Relaxed structures from a DFT study of these cases:
- an O vacancy with added 2 H near the interface of orthorhombic Hf0.5Zr0.5O2(100) on amorphous SiO2
- an O vacancy near the interface of orthorhombic Hf0.5Zr0.5O2(100) on amorphous SiO2

They can include metastable forms and reference structures, such as a clean host or a free molecule. Learned potentials proposed many of the starting structures, and made any amorphous part.

A periodic cell (H2Hf25O173Si37Zr25, charge -2), relaxed in HSE06:
262
Lattice="11.3069 0 0 0.0483 11.343 0 0 0 25.8547" pbc="T T T"
O 9.689 7.977 0.035
O 11.21 10.235 0.059
O 6.745 1.049 0.158
O 2.889 5.994 0.164
O 4.955 7.636 0.249
O 9.313 1.864 0.254
O 0.355 6.785 0.325
O 7.266 8.845 0.259
O 4.912 4.143 0.393
O 2.455 10.923 0.394
Zr 2.399 1.831 0.979
Zr 9.108 4.12 0.963
Hf 1.099 4.979 0.991
Hf 3.559 9.303 1.108
Zr 11.288 8.586 1.235
Zr 4.643 5.829 1.326
Zr 6.83 10.689 1.304
Hf 5.905 2.78 1.36
Hf 8.217 7.394 1.421
Hf 10.449 0.597 1.452
O 8.784 10.746 1.745
O 4.231 1.621 1.786
O 10.901 3.701 1.843
O 6.587 6.201 1.872
O 1.855 8.455 1.892
O 7.673 3.324 2.42
O 1.998 3.401 2.437
O 5.307 10.086 2.42
O 0.92 1.087 2.469
O 3.164 5.58 2.648
O 8.877 5.608 2.588
O 9.89 7.928 2.58
O 6.458 1.024 2.733
O 4.142 7.91 2.678
O 11.012 10.232 2.7
O 0.682 6.149 2.93
O 5.272 4.064 2.979
O 7.471 8.696 2.956
O 3.005 10.739 3.034
O 9.773 1.63 3.094
Zr 4.587 0.512 3.642
Zr 0.236 2.847 3.638
Zr 2.411 7.329 3.649
Zr 7.048 5.119 3.671
Zr 9.255 9.693 3.758
Hf 7.93 1.81 4.035
Hf 3.411 4.081 4.029
Hf 10.289 6.299 4.043
Hf 5.641 8.594 3.994
Hf 1.245 10.879 4.009
O 3.492 1.994 4.456
O 10.328 4.242 4.517
O 5.825 6.536 4.465
O 1.241 8.795 4.5
O 8.078 11.103 4.514
O 0.491 1.286 5.04
O 7.279 3.56 5.048
O 5.045 10.348 5.042
O 2.742 5.818 5.112
O 9.554 8.095 5.067
O 1.663 3.555 5.212
O 8.466 5.82 5.226
O 6.173 1.294 5.319
O 3.941 8.08 5.275
O 10.714 10.375 5.277
O 9.158 2.023 5.737
O 4.668 4.266 5.696
O 0.183 6.539 5.706
O 6.953 8.823 5.666
O 2.459 11.093 5.721
Zr 2.281 1.812 6.307
Zr 9.086 4.08 6.325
Zr 4.555 6.348 6.312
Zr 0.058 8.634 6.306
Zr 6.825 10.896 6.319
Hf 10.339 0.633 6.645
Hf 8.101 7.429 6.626
Hf 5.821 2.877 6.679
Hf 1.349 5.139 6.673
Hf 3.622 9.683 6.653
O 6.406 6.235 7.104
O 1.906 8.556 7.126
O 8.663 10.821 7.137
O 4.099 1.742 7.176
O 10.924 3.99 7.161
O 0.815 1.143 7.63
O 9.885 7.95 7.643
O 7.599 3.439 7.702
O 3.122 5.68 7.673
O 5.385 10.234 7.67
O 11.01 10.229 7.838
O 6.461 1.179 7.944
O 1.976 3.404 7.892
O 8.751 5.696 7.854
O 4.251 7.982 7.874
O 0.741 6.266 8.336
O 7.494 8.552 8.318
O 9.736 1.763 8.378
O 5.218 3.967 8.406
O 3.031 10.815 8.39
Zr 6.918 5.227 8.945
Zr 2.495 7.415 8.916
Zr 9.194 9.737 8.921
Zr 4.694 0.66 9.014
Zr 0.177 2.889 8.962
Hf 10.205 6.417 9.218
Hf 1.18 10.834 9.204
Hf 7.895 1.918 9.32
Hf 5.675 8.711 9.32
Hf 3.399 4.005 9.396
O 1.189 8.755 9.635
O 5.684 6.615 9.683
O 10.284 4.354 9.804
O 8.135 11.24 9.804
O 3.497 1.98 9.976
O 0.474 1.202 10.168
O 9.596 8.146 10.231
O 2.732 5.821 10.254
O 5.112 10.473 10.283
O 7.28 3.717 10.397
O 8.414 5.971 10.422
O 10.664 10.361 10.383
O 1.535 3.556 10.514
O 3.883 8.216 10.549
O 6.162 1.472 10.601
O 7.007 8.93 10.935
O 0.027 6.55 11.04
O 9.102 2.196 11.057
O 4.654 4.319 11.056
O 2.112 10.829 11.139
Zr 9.055 4.256 11.508
Zr 4.413 6.438 11.475
Zr 0.179 8.694 11.46
Zr 6.787 10.96 11.647
Hf 10.124 0.557 11.693
Zr 2.018 1.563 11.665
Hf 1.155 5.151 11.923
Hf 8.254 7.574 11.85
Hf 5.907 3.041 12.086
O 6.374 6.394 12.145
O 1.857 8.381 12.337
Hf 3.37 9.695 12.387
O 8.529 11.037 12.414
O 10.823 3.878 12.506
O 3.612 0.675 12.834
O 2.933 5.859 12.817
O 9.916 8.297 12.873
O 8.8 5.831 12.995
O 11.046 10.46 12.987
O 6.174 1.256 13.11
O 1.958 3.301 13.075
Si 0.128 2.419 13.201
O 7.461 3.832 13.211
O 4.616 7.729 13.221
O 5.353 10.304 13.169
H 1.296 1.117 13.41
H 10.031 1.603 13.365
O 4.532 3.328 13.543
Si 6.112 7.237 13.566
O 7.324 8.254 13.555
Si 4.918 0.446 13.764
O 0.74 5.866 13.795
Si 10.363 9.395 14.006
Si 7.826 5.17 14.13
Si 3.105 3.478 14.267
Si 2.224 6.114 14.322
O 2.777 9.858 14.293
O 6.493 6.013 14.61
O 0.089 2.713 14.807
O 0.301 8.799 14.84
O 2.874 4.848 15.103
O 9.215 9.669 15.124
O 2.468 7.411 15.24
Si 1.874 8.925 15.224
O 4.844 0.694 15.386
O 2.889 2.326 15.4
O 8.7 5.006 15.485
O 0.387 0.313 16.028
Si 11.195 1.846 16.12
Si 4.132 1.853 16.296
O 9.514 7.386 16.438
O 9.603 1.746 16.471
O 5.084 3.169 16.516
Si 9.215 8.977 16.597
Si 9.422 5.797 16.704
O 1.758 9.527 16.757
O 10.822 5.056 17.052
Si 0.537 10.507 17.169
O 0.612 2.677 17.318
O 7.518 3.056 17.326
O 7.779 9.163 17.397
O 10.427 9.711 17.408
Si 6.059 3.572 17.731
O 3.69 1.427 17.819
Si 8.784 2.193 17.776
Si 11.121 3.841 18.094
O 6.114 5.147 18.14
O 8.645 5.599 18.099
O 0.819 11.336 18.543
O 8.257 0.901 18.583
O 9.773 3.12 18.674
Si 7.075 8.934 18.861
O 5.571 2.742 19.032
Si 7.345 5.825 18.985
O 5.462 9.066 19.173
Si 4.244 1.861 19.292
O 0.667 4.357 19.342
O 7.306 7.399 19.272
O 1.311 6.904 19.709
Si 8.474 0.079 19.947
O 7.774 9.996 19.863
Si 0.311 10.934 20.015
O 4.659 0.536 20.099
O 0.57 9.361 20.084
O 10.066 11.192 20.228
O 3.305 2.677 20.356
O 7.463 5.098 20.418
Si 1.172 5.441 20.386
O 3.099 8.737 20.434
Si 1.568 8.236 20.591
Si 4.706 8.813 20.606
O 2.633 5.088 20.94
O 1.004 0.416 21.169
O 7.942 0.96 21.173
O 5.082 4.361 21.226
Si 3.571 3.892 21.429
O 5.208 7.474 21.365
Si 4.68 0.19 21.682
Si 6.587 4.643 21.692
O 0.194 5.538 21.678
O 5.088 9.971 21.676
O 1.078 7.948 22.111
O 7.242 3.292 22.261
O 3.271 0.426 22.377
Si 7.237 1.693 22.394
O 5.739 1.103 22.488
Si 1.699 0.64 22.592
O 6.509 5.795 22.829
Si 0.467 6.63 22.852
Si 5.471 7.04 22.907
O 3.358 3.635 23.02
O 1.383 2.115 23.175
O 4.1 6.68 23.659
O 10.416 6.773 23.706
O 1.251 10.904 23.702
O 8.065 1.398 23.757
O 6.165 8.235 23.768
O 1.637 6.224 23.866
Si 2.497 2.84 24.154
Si 2.846 6.948 24.689
O 3.297 1.729 24.984
O 2.691 8.474 25.178
Si 7.929 1.89 25.275
Si 10.202 6.442 25.301
Si 5.877 8.674 25.283
Si 1.148 11.081 25.292
O 1.864 3.577 25.504
O 7.45 3.392 25.637
O 10.689 4.804 25.552
O 5.208 10.096 25.666
O 0.588 1.202 25.798
O 8.648 5.893 25.833

A periodic cell (H2Hf25O173Si37Zr25, charge +3, net moment 1 μB), relaxed in HSE06:
262
Lattice="11.3069 0 0 0.0483 11.343 0 0 0 25.8547" pbc="T T T"
O 2.882 5.996 0.111
O 11.201 10.256 0.058
O 6.757 1.06 0.17
O 4.967 7.653 0.211
O 9.32 1.884 0.302
O 0.353 6.769 0.293
O 7.278 8.849 0.258
O 4.903 4.12 0.41
O 2.456 10.912 0.371
Zr 2.429 1.82 0.937
Zr 9.125 4.111 0.937
Hf 1.106 4.963 0.914
Hf 3.557 9.258 0.979
Zr 4.644 5.843 1.248
Zr 11.289 8.576 1.175
Hf 5.931 2.771 1.35
Zr 6.829 10.688 1.266
Hf 10.469 0.589 1.432
Hf 8.229 7.385 1.375
O 4.251 1.615 1.8
O 8.79 10.744 1.767
O 10.917 3.729 1.864
O 6.584 6.198 1.866
O 1.859 8.462 1.872
O 7.693 3.327 2.437
O 2.026 3.396 2.447
O 5.316 10.109 2.408
O 0.921 1.093 2.486
O 9.897 7.929 2.544
O 3.204 5.59 2.621
O 8.884 5.606 2.594
O 4.161 7.922 2.634
O 6.494 1.024 2.75
O 11.032 10.22 2.699
O 0.705 6.174 2.944
O 5.298 4.032 3.014
O 7.483 8.687 2.962
O 9.801 1.627 3.123
O 3.006 10.771 3.083
Zr 4.592 0.517 3.595
Zr 0.261 2.847 3.595
Zr 7.05 5.113 3.62
Zr 2.417 7.334 3.568
Zr 9.253 9.696 3.69
Hf 5.638 8.603 3.928
Hf 7.962 1.807 4.006
Hf 3.427 4.08 3.976
Hf 10.299 6.306 3.992
Hf 1.246 10.889 3.983
O 3.506 1.995 4.496
O 5.839 6.545 4.48
O 1.258 8.8 4.511
O 10.358 4.249 4.552
O 8.113 11.103 4.556
O 9.579 8.096 5.043
O 5.068 10.35 5.032
O 0.513 1.294 5.089
O 7.32 3.556 5.064
O 2.759 5.817 5.091
O 1.672 3.563 5.219
O 8.466 5.829 5.224
O 6.199 1.293 5.344
O 3.952 8.088 5.253
O 10.705 10.387 5.293
O 4.702 4.271 5.707
O 0.166 6.535 5.737
O 6.972 8.835 5.669
O 9.185 2.022 5.793
O 2.453 11.099 5.759
Zr 4.579 6.342 6.223
Zr 0.083 8.636 6.233
Zr 2.31 1.814 6.251
Zr 9.127 4.082 6.261
Zr 6.855 10.885 6.261
Hf 8.112 7.433 6.542
Hf 10.386 0.626 6.62
Hf 5.888 2.89 6.613
Hf 1.362 5.139 6.616
Hf 3.644 9.68 6.578
O 6.419 6.269 7.133
O 1.926 8.537 7.118
O 4.142 1.786 7.191
O 10.93 3.992 7.247
O 8.671 10.88 7.232
O 3.141 5.668 7.65
O 9.871 7.998 7.63
O 5.385 10.248 7.647
O 0.836 1.157 7.72
O 7.649 3.445 7.729
O 8.775 5.699 7.847
O 1.995 3.403 7.875
O 4.269 7.996 7.874
O 11.066 10.237 7.859
O 6.526 1.165 7.993
O 7.502 8.597 8.331
O 5.302 3.981 8.401
O 0.757 6.296 8.368
O 3.042 10.824 8.395
O 9.776 1.761 8.506
Zr 2.489 7.463 8.812
Zr 9.237 9.735 8.844
Zr 4.69 0.652 8.887
Zr 0.206 2.859 8.931
Zr 6.943 5.253 8.881
Hf 10.176 6.467 9.129
Hf 3.475 4.01 9.216
Hf 1.218 10.9 9.228
Hf 7.907 1.972 9.305
Hf 5.693 8.701 9.252
O 5.678 6.625 9.72
O 1.267 8.835 9.673
O 3.542 1.986 9.917
O 10.543 4.457 9.978
O 2.757 5.799 10.172
O 9.553 8.167 10.198
O 5.131 10.477 10.243
O 8.356 11.316 10.15
O 0.48 1.224 10.397
O 7.342 3.73 10.398
O 8.438 5.977 10.408
O 10.702 10.356 10.367
O 1.684 3.475 10.475
O 6.201 1.477 10.607
O 3.866 8.181 10.604
O 4.665 4.311 11.036
O 11.286 6.673 10.998
O 6.993 9.004 10.953
O 9.194 2.31 11.188
O 2.324 10.902 11.225
Hf 1.147 5.165 11.376
Zr 4.426 6.358 11.432
Zr 0.109 8.667 11.383
Hf 9.944 0.492 11.509
Zr 9.072 4.342 11.524
Zr 2.298 1.63 11.613
Zr 6.597 10.977 11.592
Hf 8.193 7.609 11.838
Hf 5.97 3.057 12.024
O 6.366 6.366 12.141
Hf 3.333 9.44 12.283
O 1.723 8.36 12.361
O 10.988 4.154 12.544
O 8.335 11.304 12.721
O 2.436 5.865 12.774
O 9.789 8.587 12.769
O 8.815 5.888 13.009
O 5.977 1.227 13.072
O 5.149 10.347 13.12
O 10.835 10.855 13.089
O 7.51 3.847 13.196
O 4.522 7.558 13.229
O 3.278 0.758 13.449
O 1.915 3.215 13.379
O 4.487 3.216 13.38
O 7.204 8.275 13.529
Si 6.067 7.173 13.582
H 8.262 0.02 13.682
Si 4.86 0.421 13.926
Si 0.424 3.765 13.926
H 2.731 0.074 13.951
Si 10.265 9.601 13.988
Si 7.859 5.177 14.161
O 2.708 9.831 14.238
Si 3.282 3.454 14.377
Si 2.19 5.97 14.419
O 11.006 2.536 14.612
O 0.759 5.173 14.64
O 6.501 5.978 14.615
O 0.213 8.888 14.672
O 3.3 4.946 14.99
O 9.107 9.772 15.109
O 2.239 7.374 15.153
Si 1.752 8.928 15.179
O 4.905 0.661 15.524
O 8.77 5.012 15.473
O 3.001 2.393 15.552
O 0.341 0.319 15.949
Si 11.038 1.804 16.078
O 9.443 7.437 16.361
O 9.495 1.669 16.503
Si 4.219 1.848 16.47
O 5.176 3.153 16.58
Si 9.122 9.02 16.594
Si 9.402 5.86 16.741
O 1.656 9.531 16.686
O 0.552 2.785 17.063
O 10.812 5.159 17.1
Si 0.468 10.54 17.153
O 10.364 9.745 17.348
O 7.566 3.12 17.42
O 7.709 9.19 17.394
Si 6.1 3.604 17.839
O 3.734 1.408 17.939
Si 8.785 2.195 17.863
Si 11.156 3.88 18.05
O 8.604 5.642 18.097
O 6.096 5.18 18.206
O 0.691 0.071 18.483
O 8.269 0.916 18.667
O 9.863 3.105 18.658
Si 7.048 8.953 18.897
Si 7.337 5.858 19.046
O 5.612 2.743 19.106
O 0.801 4.312 19.25
O 5.443 9.079 19.193
O 7.32 7.43 19.307
Si 4.303 1.851 19.419
O 1.329 6.878 19.647
O 0.654 9.371 19.923
O 7.782 9.994 19.881
Si 8.5 0.056 20.012
Si 0.336 10.933 19.986
O 4.747 0.53 20.194
Si 1.217 5.417 20.333
O 10.095 11.144 20.262
O 3.334 2.665 20.435
O 7.499 5.092 20.449
Si 1.565 8.216 20.53
O 3.107 8.689 20.464
Si 4.707 8.785 20.632
O 2.667 5.101 20.934
O 1.079 0.388 21.123
O 7.982 0.929 21.236
O 5.114 4.372 21.25
O 5.249 7.435 21.347
Si 3.602 3.921 21.459
O 0.202 5.499 21.6
Si 6.622 4.625 21.724
O 5.086 9.917 21.731
Si 4.727 0.144 21.77
O 0.981 7.953 22.024
O 7.249 3.261 22.289
O 3.305 0.406 22.433
Si 7.267 1.665 22.441
Si 1.729 0.622 22.568
O 5.792 1.033 22.597
Si 0.433 6.611 22.766
O 6.544 5.773 22.865
Si 5.509 7.018 22.887
O 3.378 3.678 23.052
O 1.416 2.098 23.159
O 4.124 6.686 23.64
O 10.399 6.718 23.658
O 6.211 8.219 23.744
O 1.234 10.902 23.681
O 8.132 1.394 23.792
O 1.621 6.241 23.791
Si 2.516 2.835 24.128
Si 2.836 6.931 24.609
O 3.322 1.738 24.989
O 2.678 8.455 25.139
Si 10.201 6.423 25.249
Si 5.91 8.679 25.235
Si 7.952 1.895 25.284
Si 1.143 11.086 25.261
O 1.867 3.56 25.492
O 10.691 4.779 25.53
O 5.23 10.097 25.634
O 7.456 3.392 25.658
O 0.6 1.205 25.806
O 8.656 5.881 25.828
O 9.694 7.965 25.846

A periodic cell (Hf25O174Si37Zr25), relaxed in r2SCAN:
261
Lattice="11.3069 0 0 0.0483 11.343 0 0 0 25.8547" pbc="T T T"
O 11.155 10.271 0.029
O 6.696 1.075 0.142
O 2.856 6.008 0.139
O 4.926 7.657 0.245
O 9.276 1.877 0.265
O 0.322 6.784 0.297
O 7.243 8.851 0.258
O 4.858 4.124 0.371
O 2.413 10.915 0.37
Zr 9.083 4.125 0.924
Hf 1.074 4.973 0.915
Zr 2.39 1.839 0.952
Hf 3.532 9.3 1.051
Zr 11.261 8.607 1.186
Hf 5.883 2.783 1.334
Zr 4.616 5.832 1.288
Zr 6.798 10.706 1.265
Hf 10.433 0.613 1.425
Hf 8.201 7.403 1.391
O 8.764 10.745 1.732
O 4.222 1.611 1.776
O 10.888 3.697 1.804
O 6.568 6.201 1.839
O 1.835 8.449 1.855
O 7.652 3.334 2.403
O 1.992 3.421 2.421
O 5.287 10.097 2.403
O 0.9 1.101 2.456
O 3.156 5.598 2.637
O 8.866 5.619 2.57
O 9.873 7.941 2.554
O 6.453 1.037 2.722
O 4.119 7.938 2.682
O 11.007 10.244 2.68
O 0.66 6.151 2.924
O 5.248 4.057 2.973
O 7.448 8.672 2.971
O 2.977 10.746 3.031
O 9.751 1.632 3.091
Zr 4.571 0.526 3.619
Zr 0.223 2.869 3.601
Zr 7.025 5.138 3.636
Zr 2.373 7.341 3.612
Zr 9.228 9.717 3.716
Hf 7.912 1.83 3.999
Hf 3.39 4.098 3.997
Hf 10.265 6.324 4.004
Hf 5.614 8.606 3.975
Hf 1.225 10.9 3.981
O 3.451 2.005 4.445
O 10.289 4.26 4.488
O 5.787 6.544 4.46
O 1.211 8.813 4.49
O 8.041 11.119 4.505
O 0.472 1.304 5.033
O 7.256 3.576 5.039
O 5.016 10.357 5.041
O 2.715 5.834 5.102
O 9.532 8.117 5.056
O 1.64 3.582 5.21
O 8.429 5.856 5.219
O 6.13 1.319 5.302
O 3.936 8.093 5.323
O 10.678 10.405 5.26
O 9.126 2.035 5.736
O 4.645 4.277 5.692
O 0.142 6.548 5.709
O 6.923 8.838 5.684
O 2.43 11.095 5.734
Zr 2.27 1.828 6.279
Zr 9.076 4.105 6.277
Zr 4.539 6.344 6.295
Zr 11.332 8.664 6.269
Zr 6.805 10.919 6.29
Hf 10.328 0.658 6.603
Hf 5.825 2.899 6.642
Hf 1.325 5.161 6.629
Hf 8.082 7.461 6.601
Hf 3.607 9.698 6.649
O 10.921 3.985 7.117
O 6.388 6.274 7.121
O 1.885 8.552 7.111
O 8.647 10.845 7.13
O 4.091 1.78 7.176
O 0.79 1.175 7.625
O 7.6 3.456 7.697
O 3.088 5.692 7.674
O 9.849 7.992 7.651
O 5.364 10.258 7.682
O 8.75 5.731 7.843
O 11.001 10.258 7.829
O 6.46 1.206 7.928
O 1.955 3.43 7.914
O 4.202 8.03 8.008
O 0.699 6.298 8.343
O 9.732 1.756 8.391
O 5.216 4.014 8.389
O 7.462 8.576 8.367
O 3.002 10.853 8.396
Zr 0.137 2.954 8.939
Zr 6.957 5.223 8.895
Zr 2.385 7.464 8.883
Zr 9.158 9.784 8.903
Zr 4.701 0.672 8.971
Hf 10.154 6.496 9.21
Hf 1.142 10.942 9.152
Hf 7.901 1.903 9.308
Hf 3.392 4.049 9.318
Hf 5.669 8.756 9.363
O 1.161 8.863 9.636
O 10.238 4.423 9.701
O 5.742 6.641 9.74
O 8.002 11.202 9.799
O 3.461 2.002 9.953
O 0.543 1.337 10.186
O 2.789 5.882 10.241
O 9.556 8.212 10.267
O 5.088 10.512 10.293
O 7.293 3.713 10.375
O 8.359 6.026 10.449
O 10.622 10.523 10.392
O 6.15 1.492 10.617
O 1.613 3.683 10.591
O 4.004 8.263 10.837
O 9.135 2.168 11.039
O 4.675 4.259 11.042
O 11.326 6.615 11.044
O 6.961 8.913 11.085
O 2.08 10.945 11.113
Zr 9.081 4.262 11.438
Zr 4.528 6.327 11.364
Zr 0.068 8.778 11.438
Zr 2.134 1.682 11.587
Zr 6.79 10.972 11.669
Hf 10.222 0.615 11.798
Hf 1.276 5.356 11.891
Hf 8.169 7.544 11.971
Hf 6.024 3.001 12.091
O 10.897 3.934 12.212
O 1.764 8.396 12.267
Hf 3.246 9.751 12.257
O 6.234 6.325 12.441
O 8.547 11.221 12.466
O 0.388 1.731 12.736
O 3.478 0.73 12.899
O 3.048 6.138 12.879
O 9.838 8.281 12.894
O 8.853 5.755 12.989
O 11.005 10.411 13.014
O 6.083 1.18 13.113
O 5.21 10.24 13.116
O 2.198 3.239 13.171
O 7.707 3.634 13.211
Si 0.459 3.379 13.533
O 4.73 3.362 13.561
Si 4.818 0.373 13.779
O 0.812 5.022 13.816
O 7.311 8.055 13.794
Si 6.253 6.895 14.011
Si 10.325 9.347 14.045
Si 8.138 4.914 14.199
O 2.755 9.749 14.222
Si 3.354 3.539 14.348
Si 3.304 6.418 14.493
O 4.748 7.199 14.475
O 6.823 5.622 14.842
O 0.271 8.727 14.83
O 11.134 2.794 14.873
O 3.355 4.948 15.135
O 9.177 9.641 15.139
Si 1.836 8.902 15.23
O 2.349 7.366 15.336
O 4.74 0.608 15.394
O 2.952 2.424 15.456
O 9.143 4.832 15.455
O 0.398 0.33 15.948
Si 11.153 1.837 16.149
Si 4.138 1.798 16.358
O 9.562 7.343 16.431
O 5.177 3.046 16.539
O 9.599 1.648 16.562
Si 9.215 8.932 16.615
Si 9.576 5.75 16.745
O 1.744 9.573 16.724
Si 0.514 10.544 17.137
O 0.651 2.657 17.297
O 10.974 5.116 17.255
O 7.583 3.032 17.403
O 7.782 9.102 17.4
O 10.425 9.715 17.38
Si 6.101 3.494 17.787
O 3.66 1.392 17.862
Si 8.829 2.152 17.879
O 8.624 5.52 18.013
Si 11.223 3.797 18.178
O 6.105 5.074 18.18
O 0.705 0.064 18.493
O 8.29 0.862 18.672
O 9.855 3.084 18.731
Si 7.099 8.866 18.878
Si 7.374 5.756 18.973
O 5.601 2.639 19.066
O 5.49 9.011 19.182
Si 4.243 1.805 19.342
O 7.346 7.329 19.264
O 0.82 4.216 19.425
O 1.353 6.842 19.69
O 0.687 9.35 19.935
O 7.82 9.906 19.881
Si 0.35 10.913 19.979
Si 8.562 11.331 20.004
O 4.62 0.457 20.124
O 10.108 11.093 20.288
O 3.329 2.656 20.398
O 7.54 5.036 20.409
Si 1.242 5.394 20.412
Si 1.6 8.2 20.544
O 3.144 8.675 20.464
Si 4.749 8.758 20.624
O 2.704 5.106 21.008
O 1.081 0.394 21.112
O 7.962 0.843 21.234
O 5.148 4.327 21.197
Si 3.636 3.884 21.448
O 5.266 7.409 21.36
Si 4.694 0.124 21.713
Si 6.65 4.596 21.684
O 0.212 5.51 21.662
O 5.146 9.912 21.7
O 1.026 7.964 22.05
O 7.293 3.236 22.251
O 3.292 0.33 22.435
Si 7.247 1.639 22.403
O 5.733 1.085 22.493
Si 1.723 0.618 22.562
O 6.551 5.735 22.839
Si 0.446 6.639 22.808
Si 5.507 6.979 22.905
O 3.45 3.63 23.046
O 1.443 2.113 23.124
O 4.12 6.645 23.656
O 10.394 6.783 23.665
O 1.194 10.916 23.67
O 8.068 1.351 23.775
O 1.621 6.242 23.827
O 6.192 8.183 23.769
Si 2.536 2.833 24.125
Si 2.84 6.946 24.643
O 3.31 1.717 24.984
O 2.679 8.478 25.134
Si 7.901 1.897 25.262
Si 10.172 6.451 25.253
Si 5.864 8.673 25.256
Si 1.107 11.1 25.256
O 1.864 3.582 25.46
O 10.665 4.8 25.496
O 7.417 3.406 25.606
O 5.189 10.103 25.62
O 0.565 1.229 25.775
O 8.62 5.905 25.801
O 9.661 7.991 25.849
